Tetragonal Ga2TeSe4 from first principles

Ga2TeSe4 was modelled from Al2TeSe4 (I4/m; itself a constructed crystal) by replacing Al by Ga.

Method
The geometry is from HSE06 (VASP, 450 eV cutoff) under symmetry constraints. Values from r2SCAN (VASP), the machine-learned potential PET-OMAD-S and MS-B86bl (VASP) follow a separate relaxation.

Computing times, on virtual CPUs of a shared AMD EPYC server
Method | k-points | One run
HSE06 (VASP) | 3×3×3 | 10 min on 2 CPUs
r2SCAN (VASP) | 5×5×5 | 2.2 min on 1 CPU
MS-B86bl (VASP) | 5×5×5 | 2.7 min on 1 CPU
PET-OMAD-S | n/a | under 1 s on 1 CPU
One run is the wall time to compute the 7-atom cell from scratch, at fixed geometry with those k-points, plus any analysis of its bands, orbitals and charges, which differs between methods. Semilocal runs correct the energies, forces and stresses of HSE06 (VASP) for a coarse k-mesh, and a single run's time leaves them out.

Spin-orbit coupling is left out of the properties listed below, though the crystal holds Te. MS-B86bl is a meta-GGA “made simple”, meant for molecules on metals. MS-B86bl typically makes a semiconductor's gap 0.8 eV too narrow. The HSE06 k-mesh is coarse, which can put its gap about 0.05 eV off.

Structure
data_Ga2TeSe4
_symmetry_space_group_name_H-M 'I4/m'
_symmetry_Int_Tables_number 87
_cell_length_a 7.675
_cell_length_b 7.675
_cell_length_c 6.447
_cell_angle_alpha 90
_cell_angle_beta 90
_cell_angle_gamma 90
loop_
_atom_site_label
_atom_site_fract_x
_atom_site_fract_y
_atom_site_fract_z
Ga1 0 0.5 0.25
Se1 0.3282 0.1633 0
Te1 0 0 0

Ga has 4 Se at 2.43 Å; Te has 4 Se at 2.81 Å.

Stability
At 0 K, PBEsol in the program VASP finds no imaginary vibration at the zone centre.

Properties
Property | Method and value
Band gap (eV) | HSE06 gives 2.29, r2SCAN gives 1.75, MS-B86bl gives 1.78
Formation energy (eV/atom) | HSE06 gives −0.505, r2SCAN gives −0.512, PET-OMAD-S gives −0.414
Volume per atom (Å³) | HSE06 gives 27.13, r2SCAN gives 26.84, PET-OMAD-S gives 25.14, MS-B86bl gives 28.51
Bulk modulus (GPa) | HSE06 gives 15, r2SCAN gives 22, PET-OMAD-S gives 24
Harmonic-mean electron mass (m_e) | r2SCAN gives 0.263, MS-B86bl gives 0.286
Harmonic-mean hole mass (m_e) | r2SCAN gives 1.02, MS-B86bl gives 1.24

In HSE06 the gap is indirect.